Relaxed surfaces of In2Se (P-3m1)

Miller indices refer to the conventional cell with roughly a = 4.3 Å, c = 5.5 Å. A slab's termination, or an adsorbate's site, needn't be the most stable one. Unless it was free, the lattice is the bulk crystal's, which may come from another functional.

A (01-11) slab (6 In and 3 Se atoms), relaxed in RPBE:
9
Lattice="4.4065 0 0 -2.2033 6.8295 0 0 0 20.9152" pbc="T T F"
In 2.203 2.015 7.397
In 0 4.755 7.383
Se 2.203 6.711 7.459
In 0 0.017 10.291
Se 2.203 2.132 10.458
In 0 4.248 10.624
In 2.203 2.25 13.518
Se 0 4.384 13.456
In 2.203 6.339 13.533

A (01-11) slab with O added as an adsorbate (12 In, 1 O and 6 Se atoms), relaxed in RPBE with the first 10 atoms held:
19
Lattice="2.2033 6.8295 0 -8.8131 0 0 0 0 20.9152" pbc="T T F"
In -6.61 2.015 6.147
In -2.203 2.015 6.147
In -4.407 4.755 6.133
In 0 4.755 6.133
Se -6.61 6.711 6.209
Se -2.203 6.711 6.209
In -4.407 0.017 9.041
In 0 0.017 9.041
Se -6.61 2.132 9.208
Se -2.203 2.132 9.208
In -4.376 4.139 9.384
In -0.034 4.135 9.352
In -6.593 5.869 11.896
Se -4.425 4.44 12.214
Se -0.071 4.556 12.233
In -2.368 6.553 12.22
In -1.958 2.043 12.594
O -0.042 0.894 12.823
In -7.092 2.052 13.477

A (01-11) slab with O added as an adsorbate (12 In, 1 O and 6 Se atoms), relaxed in RPBE with the first 10 atoms held:
19
Lattice="2.2033 6.8295 0 -8.8131 0 0 0 0 20.9152" pbc="T T F"
In -6.61 2.015 6.147
In -2.203 2.015 6.147
In -4.407 4.755 6.133
In 0 4.755 6.133
Se -6.61 6.711 6.209
Se -2.203 6.711 6.209
In -4.407 0.017 9.041
In 0 0.017 9.041
Se -6.61 2.132 9.208
Se -2.203 2.132 9.208
O -0.111 5.389 8.41
In -4.441 4.386 9.409
In 0.005 3.714 9.574
Se 0.044 4.249 12.2
Se -4.485 4.439 12.245
In -6.621 6.405 12.197
In -6.561 2.179 12.287
In -2.291 2.237 12.345
In -2.235 6.317 12.267

A (01-11) slab (12 In and 6 Se atoms), relaxed in RPBE with the first 10 atoms held:
18
Lattice="2.2033 6.8295 0 -8.8131 0 0 0 0 20.9152" pbc="T T F"
In -6.61 2.015 6.147
In -2.203 2.015 6.147
In -4.407 4.755 6.133
In 0 4.755 6.133
Se -6.61 6.711 6.209
Se -2.203 6.711 6.209
In -4.407 0.017 9.041
In 0 0.017 9.041
Se -6.61 2.132 9.208
Se -2.203 2.132 9.208
In -4.413 4.244 9.361
In -0.005 4.249 9.363
Se -4.415 4.379 12.197
Se -0.011 4.379 12.198
In -6.62 6.328 12.248
In -2.209 6.329 12.24
In -6.619 2.231 12.258
In -2.215 2.24 12.271

A (01-11) slab with CO added as an adsorbate (1 C, 12 In, 1 O and 6 Se atoms), relaxed in RPBE with the first 10 atoms held:
20
Lattice="2.2033 6.8295 0 -8.8131 0 0 0 0 20.9152" pbc="T T F"
In -6.61 2.015 6.147
In -2.203 2.015 6.147
In -4.407 4.755 6.133
In 0 4.755 6.133
Se -6.61 6.711 6.209
Se -2.203 6.711 6.209
In -4.407 0.017 9.041
In 0 0.017 9.041
Se -6.61 2.132 9.208
Se -2.203 2.132 9.208
In -4.409 4.246 9.363
In -0.005 4.246 9.364
Se -4.411 4.382 12.203
Se -0.006 4.382 12.203
In -6.615 6.337 12.246
In -2.207 6.34 12.24
In -6.615 2.245 12.268
In -2.208 2.241 12.269
C -2.077 3.965 16.586
O -2.071 5.073 16.852

A (0001) slab (6 In and 3 Se atoms), relaxed in r2SCAN+rVV10:
9
Lattice="4.0989 0 0 -2.0495 3.5498 0 0 0 28.7806" pbc="T T F"
In 2.049 1.183 7.117
Se 0 0 8.95
In 0 2.367 10.64
In 2.049 1.183 12.672
Se 0 0 14.39
In 0 2.367 16.108
In 2.049 1.183 18.14
Se 0 0 19.831
In 0 2.367 21.664

A (01-11) slab (10 In and 5 Se atoms), relaxed in r2SCAN+rVV10:
15
Lattice="4.0989 0 0 -2.0495 6.543 0 0 0 26.3851" pbc="T T F"
In 2.049 1.901 7.187
In 0 4.36 7.337
Se 2.049 6.322 7.318
In 2.049 6.31 10.124
Se 2.049 1.899 10.167
In 0 3.924 10.308
In 2.049 1.747 13.127
Se 0 3.852 13.193
In 2.049 5.957 13.258
In 0 3.779 16.078
Se 2.049 5.805 16.219
In 2.049 1.393 16.261
In 0 3.343 19.048
Se 2.049 1.382 19.067
In 2.049 5.803 19.198

A (10-10) slab (8 In and 4 Se atoms), relaxed in r2SCAN+rVV10:
12
Lattice="4.0989 0 0 0 5.4963 0 0 0 27.3559" pbc="T T F"
In 0 3.711 7.149
Se 2.049 5.377 8.414
In 0 1.648 9.507
In 2.049 3.792 10.664
Se 0 0.046 11.876
In 2.049 1.752 13.053
In 0 3.745 14.303
Se 2.049 5.45 15.48
In 0 1.704 16.692
In 2.049 3.848 17.849
Se 0 0.119 18.942
In 2.049 1.785 20.207

A (01-12) slab (16 In and 8 Se atoms), relaxed in r2SCAN+rVV10:
24
Lattice="4.0989 0 0 0 8.9785 0 0 0 30.8291" pbc="T T F"
In 2.049 2.238 7.329
Se 0 0.088 7.945
In 2.049 7.157 8.517
In 0 4.667 9.049
Se 2.049 2.74 10.231
In 0 0.819 10.614
In 2.049 7.636 11.522
Se 0 5.635 11.851
In 2.049 3.777 12.877
In 0 1.454 13.656
Se 2.049 8.433 14.247
In 0 6.375 14.809
In 2.049 4.295 16.02
Se 0 2.237 16.582
In 2.049 0.237 17.173
In 0 6.893 17.952
Se 2.049 5.035 18.978
In 0 3.034 19.307
In 2.049 0.872 20.215
Se 0 7.93 20.598
In 2.049 6.003 21.78
In 0 3.513 22.312
Se 2.049 1.603 22.884
In 0 8.432 23.5

A (12-32) slab (20 In and 10 Se atoms), relaxed in r2SCAN+rVV10:
30
Lattice="6.8565 0 0 1.9556 9.6742 0 0 0 25.9" pbc="T T F"
In 4.325 7.91 7.255
Se 2.017 9.6 7.677
In 4.268 1.006 8.008
In 1.323 2.244 8.509
In 3.046 4.967 8.585
Se 5.524 3.472 8.753
In 6.87 6.079 9.451
Se 4.375 7.476 10.139
In 8.592 8.687 10.233
In 3.73 0.128 10.911
Se 1.103 1.384 11.378
In 5.387 2.755 11.438
In 2.543 3.964 11.669
Se 6.86 5.256 12.327
In 4.221 6.432 12.772
In 8.267 7.709 13.128
Se 5.628 8.885 13.573
In 1.133 0.503 14.231
In 5.145 1.712 14.462
Se 2.572 3.083 14.521
In 6.802 4.339 14.989
In 3.896 5.454 15.667
Se 8.113 6.666 15.761
In 5.617 8.062 16.449
Se 5.008 0.995 17.147
In 2.585 9.174 17.315
In 2.353 2.223 17.391
In 6.264 3.461 17.892
Se 3.614 4.541 18.223
In 1.307 6.231 18.644

A (12-32) slab (30 In and 15 Se atoms), relaxed in r2SCAN+rVV10:
45
Lattice="6.8565 0 0 1.9556 9.6742 0 0 0 31.9284" pbc="T T F"
In 4.174 7.982 7.253
Se 8.693 9.649 7.654
In 4.106 1.072 8.011
In 1.137 2.363 8.319
In 2.911 5.098 8.319
Se 5.34 3.566 8.753
In 6.789 6.109 9.47
Se 4.262 7.524 10.151
In 8.48 8.75 10.234
In 3.646 0.188 10.895
Se 1.034 1.56 11.223
In 2.366 4.12 11.276
In 5.213 2.871 11.485
Se 6.785 5.231 12.358
In 4.113 6.398 12.711
In 8.156 7.67 13.173
Se 5.543 8.927 13.556
In 0.989 0.607 13.924
In 4.989 1.702 14.43
Se 2.426 2.99 14.812
In 6.715 4.256 15.109
In 3.816 5.396 15.569
Se 8.082 6.699 15.964
In 5.491 8.002 16.359
In 2.592 9.142 16.819
Se 4.926 0.734 17.116
In 2.362 2.022 17.498
In 6.362 3.117 18.004
Se 3.764 4.471 18.373
In 8.008 5.728 18.756
In 5.194 7.001 19.217
Se 2.522 8.167 19.571
In 2.138 0.853 20.443
Se 6.317 2.164 20.705
In 6.941 9.278 20.652
In 3.706 3.536 21.034
In 7.683 4.648 21.694
Se 5.044 5.875 21.778
In 2.518 7.289 22.459
Se 2.012 0.158 23.175
In 6.215 1.361 23.609
In 6.396 8.301 23.61
In 3.245 2.652 23.917
Se 7.47 3.75 24.274
In 5.132 5.416 24.675

A (12-33) slab (20 In and 10 Se atoms), relaxed in r2SCAN+rVV10:
30
Lattice="6.8565 0 0 1.2252 10.7753 0 0 0 24.9317" pbc="T T F"
In 5.877 8.617 7.403
Se 7.924 10.557 7.789
In 2.636 0.417 7.954
In 5.422 2.232 8.213
Se 1.085 3.76 8.645
In 3.692 4.96 9.028
In 6.727 6.182 9.187
Se 2.424 7.453 10.07
In 4.889 8.841 10.292
In 7.824 9.904 10.463
Se 2.345 0.53 10.994
In 5.012 1.702 11.211
In 0.975 3.078 11.317
Se 3.674 4.198 11.921
In 6.228 5.559 12.225
In 2.349 6.719 12.706
Se 4.903 8.08 13.011
In 7.601 9.201 13.615
In 3.565 10.576 13.721
Se 5.006 0.973 13.937
In 0.753 2.374 14.468
In 3.687 3.437 14.64
Se 6.152 4.825 14.862
In 1.85 6.097 15.745
In 4.885 7.318 15.904
Se 7.491 8.518 16.286
In 3.154 10.047 16.719
In 4.715 1.086 16.978
Se 0.653 1.721 17.142
In 2.7 3.661 17.528

A (01-13) slab (20 In and 10 Se atoms), relaxed in r2SCAN+rVV10:
30
Lattice="4.0989 0 0 -2.0495 11.9841 0 0 0 30.9711" pbc="T T F"
In 2.048 1.554 7.371
Se 2.049 11.673 8.478
In -0.003 4.876 8.718
In -0.003 9.852 9.508
In 2.045 7.372 9.55
Se 2.051 2.981 9.987
In 0 1.16 10.819
Se 0.002 6.201 11.496
In 0 11.205 12.181
In 2.051 4.459 12.459
Se 2.051 9.395 13.141
In -0.003 2.416 13.656
In 0.002 7.587 14.001
Se 2.049 0.569 14.671
In 2.048 5.704 15.333
In 2.051 10.702 15.638
Se 0 3.853 16.3
In -0.002 8.818 16.97
In 2.052 2.005 17.315
Se 2.048 7.011 17.83
In 2.048 11.947 18.512
In 0 5.201 18.79
Se -0.002 10.204 19.475
In 2.05 3.262 20.152
Se -0.001 1.441 20.984
In 2.054 9.034 21.421
In 0.003 6.554 21.463
In 0.003 11.53 22.254
Se 2.05 4.733 22.493
In 0.002 2.867 23.6

A (11-23) slab (20 In and 10 Se atoms), relaxed in r2SCAN+rVV10:
30
Lattice="7.0996 0 0 3.5498 8.247 0 0 0 26.7944" pbc="T T F"
In 1.674 0.954 7.336
In 8.158 4.298 7.293
Se 7.053 7.03 7.438
In 9.486 8.066 8.27
In 4.378 2.585 8.624
Se 3.487 5.333 8.716
In 5.905 6.418 9.857
Se 6.982 3.66 9.989
In 1.132 1.085 10.311
In 2.243 4.924 11.162
In 8.368 7.896 11.193
Se 3.514 2.242 11.448
In 5.883 3.353 12.659
In 4.672 6.206 12.716
Se 7.072 0.645 12.847
Se 7.127 7.288 13.948
In 2.427 1.727 14.079
In 8.316 4.581 14.136
Se 3.586 5.692 15.346
In 5.831 0.038 15.601
In 4.856 3.01 15.632
In 5.968 6.848 16.484
Se 7.218 4.274 16.805
In 1.195 1.515 16.937
Se 3.612 2.6 18.079
In 2.722 5.349 18.17
In 8.263 8.114 18.524
Se 7.146 0.903 19.356
In 6.041 3.635 19.502
In 5.425 6.979 19.458

A (02-21) slab (18 In and 9 Se atoms), relaxed in r2SCAN+rVV10:
27
Lattice="4.0989 0 0 -2.0495 11.5516 0 0 0 29.0446" pbc="T T F"
In -0.003 4.055 7.168
Se 2.046 6.019 7.82
In -0.004 8.082 8.244
In 2.049 10.539 8.952
Se 2.048 0.928 9.531
In -0.002 2.938 10.048
In 2.05 5.301 10.463
Se -0.003 7.383 11.14
In 2.046 9.314 11.742
In 2.049 0.114 12.202
Se -0.002 2.159 12.777
In 2.048 4.149 13.374
In -0.001 6.463 13.919
Se 2.049 8.503 14.522
In 0.001 10.543 15.125
In 0.002 1.305 15.67
Se 2.051 3.295 16.268
In 0.001 5.34 16.843
In 2.053 7.692 17.302
Se 0.003 9.623 17.905
In -0.001 0.154 18.581
In 2.052 2.516 18.996
Se 0.002 4.526 19.513
In 2.05 6.466 20.093
In 0.004 8.924 20.801
Se 2.053 10.987 21.225
In 2.053 1.399 21.876

A (01-15) slab (22 In and 11 Se atoms), relaxed in r2SCAN+rVV10:
33
Lattice="4.0989 0 0 -2.0495 18.5805 0 0 0 27.4343" pbc="T T F"
In 2.049 1.705 7.159
In 0 5.101 8.185
Se 0 0.034 8.508
In 2.049 8.615 9.292
Se 2.049 3.466 9.568
In 0 16.943 9.689
In 0 12.118 10.425
Se 0 6.862 10.588
In 0 1.69 10.727
In 2.049 14.972 11.261
Se 2.049 10.25 11.747
In 2.049 5.205 11.823
In 0 18.472 12.346
In 0 8.594 12.941
Se 0 13.534 13.001
In 0 3.414 13.3
Se 2.049 16.955 13.717
In 2.049 11.915 14.134
Se 2.049 1.795 14.433
In 2.049 6.735 14.494
In 0 15.437 15.089
In 0 10.123 15.612
Se 0 5.079 15.688
In 0 0.357 16.174
In 2.049 13.639 16.707
Se 2.049 8.466 16.846
In 2.049 3.211 17.009
In 0 16.966 17.745
Se 0 11.863 17.866
In 0 6.714 18.142
Se 2.049 15.294 18.927
In 2.049 10.227 19.249
In 0 13.624 20.276

A (01-15) slab (32 In and 16 Se atoms), relaxed in r2SCAN+rVV10:
48
Lattice="4.0989 0 0 -2.0495 18.5805 0 0 0 32.6846" pbc="T T F"
In 2.036 1.853 7.205
In -0.011 5.161 8.297
Se -0.012 0.15 8.511
In 2.041 8.555 9.356
In -0.011 16.99 9.615
Se 2.04 3.513 9.685
In -0.012 11.935 10.325
Se -0.009 6.865 10.746
In -0.011 1.714 10.783
In 2.042 14.955 11.162
Se 2.04 10.217 11.791
In 2.041 5.195 11.967
In -0.008 18.469 12.325
Se -0.003 13.448 12.825
In -0.01 8.632 13.021
In -0.005 3.351 13.424
Se 2.042 16.856 13.599
In 2.047 11.978 14.123
Se 2.045 1.647 14.624
In 2.045 6.838 14.564
In -0.006 15.313 15.007
In 0.001 10.237 15.681
Se -0.003 5.134 15.769
In -0.001 0.016 15.953
In 2.051 13.687 16.731
Se 2.053 8.568 16.916
In 2.048 3.465 17.003
In 0.006 16.97 17.677
In 0.004 6.865 18.12
Se 0.005 12.056 18.061
In 0.003 1.725 18.562
Se 2.057 15.428 19.086
In 2.055 10.352 19.261
In 2.059 5.071 19.664
Se 2.053 0.255 19.859
In 0.008 13.815 20.36
In 0.009 8.507 20.718
Se 0.01 3.486 20.893
In 2.057 17.328 21.522
Se 2.058 6.838 21.938
In 2.061 11.989 21.902
In 2.062 1.768 22.359
Se 0.009 10.19 23
In 0.011 15.294 23.07
In 0.008 5.147 23.329
Se 2.061 13.553 24.173
In 2.061 8.542 24.388
In 0.013 11.849 25.48

A (01-14) slab (20 In and 10 Se atoms), relaxed in r2SCAN+rVV10:
30
Lattice="4.0989 0 0 0 15.2258 0 0 0 28.234" pbc="T T F"
In 2.049 1.898 7.19
Se 0 0.123 8.352
In 0 4.98 8.456
In 2.049 13.423 9.166
In 2.049 8.574 9.724
Se 2.049 3.328 9.826
In 0 1.431 10.767
Se 0 6.707 10.881
In 0 11.739 11.132
In 2.049 5.014 12.083
In 2.049 14.746 12.187
Se 2.049 9.925 12.355
In 0 3.04 13.426
In 0 8.203 13.396
Se 0 13.275 13.739
Se 2.049 1.293 14.495
In 2.049 6.365 14.838
In 2.049 11.528 14.808
Se 0 4.643 15.879
In 0 15.048 16.047
In 0 9.554 16.151
In 2.049 2.829 17.102
Se 2.049 7.861 17.353
In 2.049 13.137 17.467
Se 0 11.24 18.408
In 0 5.994 18.51
In 0 1.145 19.068
In 2.049 9.588 19.778
Se 2.049 14.445 19.882
In 0 12.67 21.044

A (01-14) slab (28 In and 14 Se atoms), relaxed in r2SCAN+rVV10:
42
Lattice="4.0989 0 0 0 15.2258 0 0 0 33.3597" pbc="T T F"
In 2.049 1.906 7.203
Se 0 0.121 8.41
In 0 5.296 8.54
In 2.049 13.626 9.51
Se 2.049 3.465 9.737
In 2.049 8.565 9.805
In 0 11.333 10.649
In 0 1.644 10.741
Se 0 6.669 11.132
In 2.049 4.95 12.188
In 2.049 14.978 12.21
Se 2.049 9.878 12.445
Se 0 13.119 13.012
In 0 3.027 13.549
In 0 8.252 13.498
Se 2.049 1.236 14.625
In 2.049 11.756 14.668
In 2.049 6.361 14.917
In 0 14.622 15.722
Se 0 4.571 16.063
In 0 9.777 16.162
In 2.049 2.807 17.197
Se 2.049 8.013 17.296
In 2.049 13.187 17.637
In 0 6.223 18.443
In 0 0.828 18.692
Se 0 11.348 18.735
In 2.049 9.557 19.81
In 2.049 4.332 19.861
Se 2.049 14.691 20.347
Se 0 2.706 20.914
In 0 12.832 21.149
In 0 7.634 21.172
Se 2.049 5.915 22.227
In 2.049 10.94 22.619
In 2.049 1.251 22.71
In 0 4.019 23.555
Se 0 9.119 23.623
In 0 14.184 23.849
In 2.049 7.288 24.819
Se 2.049 12.463 24.95
In 0 10.678 26.157

A (21-30) slab (20 In and 10 Se atoms), relaxed in r2SCAN+rVV10:
30
Lattice="5.4963 0 0 0 10.8448 0 0 0 27.3097" pbc="T T F"
In 3.694 10.094 7.233
Se 5.329 7.777 7.703
In 1.326 5.318 7.936
In 4.074 3.274 8.278
Se 5.46 0.786 9.004
In 1.514 9.215 9.344
In 3.637 6.935 9.68
In 1.833 2.422 10.508
Se 5.474 4.677 10.468
In 3.788 0.059 11.086
Se 5.383 8.49 11.599
In 1.686 6.215 12.15
In 3.775 3.835 12.574
Se 0.132 1.606 12.896
In 1.722 10.071 13.325
In 3.774 7.746 13.985
Se 5.364 5.366 14.413
In 1.721 3.137 14.736
In 3.81 0.757 15.16
Se 0.114 9.326 15.711
In 1.709 6.913 16.224
Se 0.022 2.295 16.842
In 3.663 4.55 16.802
In 1.859 0.037 17.63
In 3.982 8.601 17.965
Se 0.036 6.186 18.305
In 1.423 3.697 19.031
In 4.17 1.654 19.373
Se 0.167 10.039 19.607
In 1.803 7.722 20.077
